Relaxed structures from a DFT study of Ag on Zr's site at the I2 stacking fault on (0001) in Zr (P63/mmc)

They can include metastable forms and reference structures, such as a clean host or a free molecule. Learned potentials proposed many of the starting structures, and made any amorphous part.

A guest at one site (AgZr119), relaxed in r2SCAN:
120
Lattice="9.7341 -5.62 0 0 11.24 0 -1.6224 -0.9367 25.819" pbc="T T T"
Zr 6.486 -3.747 2.555
Zr 1.614 -0.933 2.565
Zr 4.867 -0.939 2.566
Zr 8.11 -0.936 2.564
Zr -0.001 1.865 2.565
Zr 3.245 1.874 2.554
Zr 6.486 1.871 2.565
Zr 1.621 4.684 2.566
Zr 4.863 4.681 2.565
Zr 8.115 4.685 2.565
Zr -0.002 7.49 2.555
Zr 3.245 7.491 2.564
Zr 4.861 -2.809 5.134
Zr 8.116 -2.813 5.132
Zr 3.238 -0.003 5.133
Zr 1.616 2.806 5.133
Zr 4.869 2.811 5.135
Zr 8.109 2.815 5.133
Zr -0.002 5.614 5.134
Zr 6.493 5.615 5.133
Zr 1.622 8.435 5.132
Zr -0.003 -0.002 5.182
Zr 6.488 -0.001 5.155
Zr 3.243 5.619 5.155
Zr 6.467 -3.739 7.691
Zr 8.11 -0.959 7.735
Zr 1.59 -0.925 7.719
Zr 4.842 -0.933 7.735
Zr -0.006 1.84 7.719
Zr 3.257 1.88 7.693
Zr 6.5 1.883 7.735
Zr 1.613 4.66 7.735
Zr 4.881 4.687 7.735
Zr 8.133 4.696 7.721
Zr -0.004 7.47 7.691
Zr 3.224 7.503 7.735
Zr 4.88 -2.826 10.306
Zr 8.118 -2.823 10.303
Ag -0.004 -0.002 10.305
Zr 3.219 -0.011 10.304
Zr 6.481 -0.005 10.307
Zr 1.6 2.793 10.304
Zr 4.84 2.794 10.307
Zr 8.109 2.825 10.304
Zr -0.007 5.639 10.306
Zr 3.236 5.615 10.307
Zr 6.501 5.61 10.304
Zr 1.614 8.442 10.303
Zr 8.121 -4.682 12.885
Zr 3.291 -1.892 12.908
Zr 6.523 -1.877 12.884
Zr 1.629 0.94 12.888
Zr 4.854 0.92 12.884
Zr 8.112 0.967 12.883
Zr 3.224 3.744 12.884
Zr 6.454 3.726 12.91
Zr 0.007 3.796 12.908
Zr 4.894 6.541 12.883
Zr 1.636 6.587 12.884
Zr 0.006 9.374 12.885
Zr 6.51 -3.752 15.46
Zr 1.622 -0.931 15.455
Zr 4.879 -0.936 15.482
Zr 8.116 -0.927 15.482
Zr 0.005 1.87 15.455
Zr 3.236 1.868 15.463
Zr 6.49 1.871 15.482
Zr 1.629 4.693 15.482
Zr 4.866 4.685 15.482
Zr 8.122 4.689 15.455
Zr 0.005 7.514 15.46
Zr 3.256 7.492 15.482
Zr 8.118 -4.684 18.06
Zr 3.244 -1.87 18.066
Zr 6.491 -1.874 18.063
Zr 1.623 0.937 18.06
Zr 4.869 0.94 18.063
Zr 8.116 0.939 18.062
Zr 0.003 3.744 18.066
Zr 3.249 3.746 18.063
Zr 6.497 3.751 18.067
Zr 1.622 6.559 18.063
Zr 4.871 6.559 18.062
Zr 0.003 9.372 18.06
Zr 6.49 -3.746 20.637
Zr 1.624 -0.936 20.639
Zr 4.868 -0.936 20.639
Zr 8.113 -0.937 20.638
Zr 0.001 1.875 20.639
Zr 3.245 1.874 20.638
Zr 6.49 1.875 20.638
Zr 1.623 4.684 20.639
Zr 4.868 4.683 20.638
Zr 8.113 4.684 20.641
Zr 0.001 7.494 20.637
Zr 3.245 7.494 20.638
Zr 8.111 -4.683 23.22
Zr 3.245 -1.872 23.222
Zr 6.488 -1.875 23.22
Zr 1.621 0.936 23.217
Zr 4.868 0.936 23.22
Zr 8.111 0.937 23.217
Zr 0.001 3.746 23.222
Zr 3.244 3.748 23.22
Zr 6.488 3.746 23.225
Zr 1.62 6.556 23.22
Zr 4.867 6.556 23.217
Zr 0 9.365 23.22
Zr 6.489 -3.747 25.799
Zr -1.621 -0.936 25.798
Zr 1.624 -0.937 25.799
Zr 4.868 -0.936 25.806
Zr 8.112 -0.937 25.796
Zr 0.001 1.875 25.799
Zr 3.246 1.874 25.796
Zr 6.489 1.873 25.8
Zr 1.623 4.684 25.806
Zr 4.866 4.683 25.8
Zr 0 7.493 25.799
Zr 3.244 7.494 25.796

A guest at one site (AgZr119), relaxed in r2SCAN:
120
Lattice="9.7341 -5.62 0 0 11.24 0 -1.6224 -0.9367 25.819" pbc="T T T"
Zr 6.49 -3.747 2.574
Zr 1.636 -0.929 2.563
Zr 4.851 -0.929 2.562
Zr 8.113 -0.938 2.564
Zr 0.014 1.881 2.563
Zr 3.243 1.872 2.641
Zr 6.475 1.881 2.562
Zr 1.621 4.666 2.562
Zr 4.866 4.668 2.562
Zr 8.109 4.681 2.564
Zr 0 7.494 2.574
Zr 3.244 7.495 2.564
Zr 4.872 -2.789 5.134
Zr 8.127 -2.829 5.136
Zr -0.027 -0.016 5.11
Zr 6.511 -0.016 5.112
Zr 8.093 2.791 5.136
Zr 0.021 5.614 5.134
Zr 3.242 5.647 5.112
Zr 6.463 5.613 5.136
Zr 1.614 8.452 5.136
Zr 3.241 0.018 5.179
Zr 1.636 2.798 5.179
Zr 4.847 2.799 5.178
Zr 6.484 -3.75 7.726
Zr 8.158 -0.968 7.723
Zr 1.563 -0.9 7.714
Zr 4.917 -0.903 7.713
Zr 0.002 1.803 7.714
Zr 6.474 1.803 7.714
Ag 3.241 1.871 7.73
Zr 1.677 4.71 7.713
Zr 4.798 4.706 7.714
Zr 8.055 4.651 7.722
Zr -0.005 7.49 7.726
Zr 3.241 7.549 7.723
Zr 3.24 0 10.247
Zr 1.62 2.806 10.247
Zr 4.861 2.806 10.249
Zr 4.874 -2.792 10.308
Zr 8.119 -2.834 10.306
Zr -0.038 -0.022 10.315
Zr 6.517 -0.023 10.316
Zr 8.093 2.785 10.306
Zr 0.019 5.617 10.308
Zr 6.459 5.616 10.306
Zr 3.238 5.655 10.316
Zr 1.606 8.448 10.306
Zr 1.636 0.945 12.845
Zr 4.861 0.943 12.846
Zr 3.247 3.738 12.846
Zr 8.112 -4.68 12.902
Zr 6.496 -1.874 12.905
Zr 3.249 -1.847 12.86
Zr 8.12 0.94 12.904
Zr 0.025 3.737 12.86
Zr 6.473 3.737 12.861
Zr 1.625 6.563 12.905
Zr 4.874 6.562 12.904
Zr 0.003 9.365 12.902
Zr 6.495 -3.745 15.494
Zr 1.628 -0.927 15.465
Zr 4.871 -0.926 15.466
Zr 8.128 -0.939 15.479
Zr 0.011 1.873 15.465
Zr 3.249 1.876 15.456
Zr 6.488 1.874 15.466
Zr 1.633 4.682 15.466
Zr 4.866 4.682 15.466
Zr 8.106 4.68 15.477
Zr 0.004 7.497 15.494
Zr 3.25 7.508 15.479
Zr 8.117 -4.682 18.067
Zr 3.246 -1.871 18.061
Zr 6.49 -1.87 18.068
Zr 1.625 0.938 18.061
Zr 4.867 0.939 18.06
Zr 8.11 0.937 18.069
Zr 0.003 3.747 18.061
Zr 3.247 3.745 18.06
Zr 6.49 3.747 18.062
Zr 1.626 6.555 18.068
Zr 4.867 6.555 18.069
Zr 0.004 9.371 18.067
Zr 6.492 -3.747 20.644
Zr 1.625 -0.934 20.641
Zr 4.868 -0.933 20.638
Zr 8.117 -0.937 20.643
Zr 0.004 1.875 20.641
Zr 3.247 1.875 20.642
Zr 6.489 1.872 20.64
Zr 1.625 4.682 20.638
Zr 4.866 4.684 20.64
Zr 8.114 4.685 20.639
Zr 0.001 7.495 20.644
Zr 3.247 7.498 20.643
Zr 8.114 -4.682 23.224
Zr 3.243 -1.871 23.224
Zr 6.488 -1.873 23.221
Zr 1.624 0.937 23.226
Zr 4.867 0.939 23.224
Zr 8.111 0.937 23.229
Zr 0.001 3.744 23.224
Zr 3.246 3.746 23.224
Zr 6.491 3.748 23.219
Zr 1.622 6.556 23.221
Zr 4.867 6.556 23.229
Zr 0.002 9.368 23.224
Zr 6.492 -3.744 25.805
Zr 1.622 -0.924 25.813
Zr 4.87 -0.937 25.799
Zr 8.111 -0.938 25.804
Zr 0.011 1.867 25.813
Zr 3.235 1.868 25.815
Zr 6.489 1.877 25.805
Zr 1.623 4.686 25.799
Zr 4.87 4.681 25.805
Zr 8.109 4.682 25.799
Zr 0.004 7.494 25.805
Zr 3.243 7.494 25.804

A guest at one site (AgZr119), relaxed in r2SCAN:
120
Lattice="9.7341 -5.62 0 0 11.24 0 -1.6224 -0.9367 25.819" pbc="T T T"
Zr 3.243 0.017 0.015
Zr 1.636 2.8 0.015
Zr 4.852 2.801 0.014
Zr 6.487 -3.747 2.557
Zr 8.14 -0.954 2.556
Zr 1.587 -0.892 2.559
Zr 4.898 -0.893 2.558
Zr 0.021 1.82 2.559
Zr 6.463 1.82 2.558
Ag 3.242 1.872 2.554
Zr 1.676 4.689 2.558
Zr 4.808 4.687 2.558
Zr 8.08 4.665 2.556
Zr -0.001 7.491 2.557
Zr 3.244 7.526 2.556
Zr 4.869 -2.784 5.123
Zr 8.13 -2.83 5.122
Zr -0.023 -0.013 5.148
Zr 3.241 0.017 5.088
Zr 6.504 -0.013 5.147
Zr 1.635 2.798 5.088
Zr 4.847 2.798 5.088
Zr 8.086 2.789 5.121
Zr 0.024 5.609 5.123
Zr 3.241 5.639 5.147
Zr 6.459 5.608 5.121
Zr 1.614 8.456 5.122
Zr 3.238 1.87 7.627
Zr 6.484 -3.751 7.697
Zr 1.63 -0.931 7.715
Zr 4.844 -0.93 7.716
Zr 8.1 -0.938 7.71
Zr 0.009 1.877 7.715
Zr 6.469 1.877 7.714
Zr 1.617 4.661 7.716
Zr 4.86 4.663 7.714
Zr 8.108 4.681 7.709
Zr -0.006 7.49 7.697
Zr 3.238 7.484 7.71
Zr 4.862 -2.818 10.294
Zr 8.102 -2.81 10.293
Zr -0.008 -0.005 10.307
Zr 3.238 0.005 10.289
Zr 6.487 -0.005 10.306
Zr 1.623 2.801 10.289
Zr 4.854 2.803 10.287
Zr 8.111 2.809 10.294
Zr -0.009 5.62 10.294
Zr 3.239 5.62 10.306
Zr 6.488 5.62 10.294
Zr 1.617 8.421 10.293
Zr 8.116 -4.679 12.891
Zr 3.249 -1.868 12.885
Zr 6.496 -1.872 12.893
Zr 1.629 0.941 12.893
Zr 4.873 0.941 12.89
Zr 8.12 0.94 12.893
Zr 0.007 3.748 12.885
Zr 3.252 3.749 12.89
Zr 6.494 3.75 12.886
Zr 1.627 6.561 12.893
Zr 4.874 6.562 12.893
Zr 0.006 9.368 12.891
Zr 6.496 -3.746 15.484
Zr 1.63 -0.934 15.483
Zr 4.87 -0.932 15.478
Zr 8.122 -0.933 15.481
Zr 0.006 1.879 15.483
Zr 3.253 1.878 15.485
Zr 6.495 1.875 15.48
Zr 1.628 4.684 15.478
Zr 4.871 4.688 15.48
Zr 8.119 4.688 15.478
Zr 0.004 7.499 15.484
Zr 3.253 7.5 15.481
Zr 8.116 -4.682 18.074
Zr 3.246 -1.871 18.072
Zr 6.492 -1.871 18.067
Zr 1.626 0.939 18.075
Zr 4.871 0.94 18.074
Zr 8.114 0.939 18.078
Zr 0.003 3.747 18.072
Zr 3.249 3.749 18.074
Zr 6.494 3.749 18.066
Zr 1.625 6.558 18.067
Zr 4.87 6.558 18.078
Zr 0.003 9.37 18.074
Zr 4.874 -0.939 20.642
Zr 1.624 4.69 20.642
Zr 8.108 4.681 20.643
Zr 6.492 -3.74 20.65
Zr 1.624 -0.922 20.658
Zr 8.109 -0.938 20.65
Zr 0.013 1.867 20.658
Zr 3.236 1.868 20.659
Zr 6.492 1.88 20.65
Zr 4.874 4.682 20.65
Zr 0.007 7.493 20.65
Zr 3.243 7.492 20.65
Zr 8.125 -4.676 23.223
Zr 3.231 -1.865 23.222
Zr 6.49 -1.874 23.232
Zr 4.855 0.944 23.222
Zr 8.113 0.938 23.238
Zr 0.001 3.731 23.222
Zr 3.245 3.733 23.222
Zr 6.488 3.746 23.232
Zr 1.622 6.557 23.232
Zr 4.869 6.557 23.238
Zr 0.013 9.375 23.223
Zr 1.622 0.937 23.307
Zr 6.512 -3.768 25.806
Zr 3.253 -3.717 25.803
Zr 4.882 -0.946 25.782
Zr 6.467 1.851 25.805
Zr -1.592 4.676 25.803
Zr 1.622 4.701 25.782
Zr 4.836 4.675 25.805
Zr 8.095 4.673 25.781
Zr -0.008 7.524 25.806

A guest at one site (AgZr119), relaxed in r2SCAN:
120
Lattice="9.7341 -5.62 0 0 11.24 0 -1.6224 -0.9367 25.819" pbc="T T T"
Zr 1.608 -0.928 2.517
Zr 4.844 -0.917 2.549
Zr 0 1.857 2.517
Zr 6.518 1.881 2.549
Zr 1.628 4.653 2.549
Zr 4.888 4.704 2.549
Zr 8.126 4.691 2.518
Zr 6.473 -3.737 2.572
Zr 8.104 -0.966 2.551
Zr 3.261 1.883 2.573
Zr 0 7.475 2.572
Zr 3.215 7.501 2.551
Zr -0.002 -0.001 5.04
Zr 4.865 -2.811 5.119
Zr 8.122 -2.819 5.128
Zr 3.229 -0.008 5.127
Zr 6.486 -0.001 5.114
Zr 1.608 2.801 5.127
Zr 4.865 2.809 5.119
Zr 8.11 2.822 5.127
Zr -0.002 5.619 5.119
Zr 3.242 5.618 5.114
Zr 6.498 5.612 5.127
Zr 1.62 8.444 5.128
Zr 6.478 -3.746 7.717
Zr 1.606 -0.933 7.7
Zr 4.863 -0.947 7.71
Zr 8.111 -0.935 7.709
Zr -0.005 1.858 7.7
Zr 3.247 1.875 7.716
Zr 6.477 1.872 7.71
Zr 1.611 4.685 7.71
Zr 4.859 4.673 7.71
Zr 8.118 4.687 7.697
Zr -0.005 7.483 7.717
Zr 3.246 7.492 7.709
Zr 4.862 -2.814 10.308
Zr 8.107 -2.813 10.3
Zr -0.009 -0.005 10.297
Zr 3.238 -0.005 10.298
Zr 6.483 -0.005 10.296
Zr 1.615 2.807 10.298
Zr 4.859 2.805 10.309
Zr 8.104 2.807 10.298
Zr -0.006 5.618 10.308
Zr 3.237 5.617 10.296
Zr 6.482 5.615 10.298
Zr 1.618 8.428 10.3
Zr 8.117 -4.681 12.894
Zr 3.25 -1.869 12.896
Zr 6.496 -1.87 12.895
Zr 1.625 0.938 12.888
Zr 4.872 0.937 12.894
Zr 8.115 0.943 12.892
Zr 0.006 3.749 12.896
Zr 3.247 3.751 12.894
Zr 6.496 3.75 12.899
Zr 1.629 6.561 12.895
Zr 4.874 6.557 12.892
Zr 0.004 9.37 12.894
Zr 6.496 -3.745 15.485
Zr 1.626 -0.934 15.484
Zr 4.873 -0.933 15.492
Zr 8.118 -0.932 15.481
Zr 0.004 1.875 15.484
Zr 3.249 1.876 15.479
Zr 6.493 1.875 15.486
Zr 1.629 4.686 15.492
Zr 4.87 4.685 15.486
Zr 8.116 4.686 15.486
Zr 0.005 7.498 15.485
Zr 3.252 7.496 15.481
Zr 8.114 -4.696 18.086
Zr 3.246 -1.877 18.077
Zr 6.496 -1.87 18.077
Zr 1.63 0.941 18.069
Zr 4.864 0.941 18.078
Zr 8.113 0.933 18.069
Zr -0.003 3.75 18.077
Zr 3.247 3.742 18.078
Zr 6.503 3.755 18.087
Zr 1.628 6.561 18.077
Zr 4.864 6.56 18.069
Zr -0.009 9.375 18.086
Zr 6.505 -3.754 20.643
Zr 1.611 -0.942 20.644
Zr -0.01 1.866 20.644
Zr 6.492 1.889 20.644
Zr 4.882 4.677 20.644
Zr 0.001 7.51 20.643
Zr 4.869 -0.936 20.659
Zr 8.113 -0.935 20.651
Zr 3.247 1.875 20.653
Zr 1.624 4.684 20.659
Zr 8.115 4.685 20.73
Zr 3.247 7.494 20.651
Zr 3.224 -1.852 23.228
Zr 6.482 -1.902 23.228
Zr 1.639 0.946 23.204
Zr 4.897 0.945 23.229
Zr 8.113 0.918 23.205
Zr 0.008 3.718 23.228
Zr 3.267 3.769 23.229
Zr 1.594 6.565 23.228
Zr 4.851 6.567 23.205
Zr 8.112 -4.701 23.261
Zr 6.505 3.756 23.261
Zr -0.015 9.376 23.261
Zr 6.458 -3.792 25.797
Zr 8.111 -0.97 25.796
Ag -1.622 -0.936 25.8
Zr 1.598 -0.886 25.796
Zr 4.868 -0.937 25.798
Zr 0.032 1.827 25.796
Zr 3.274 1.89 25.796
Zr 6.547 1.87 25.796
Zr 1.622 4.684 25.798
Zr 4.893 4.734 25.796
Zr -0.055 7.489 25.797
Zr 3.215 7.51 25.796
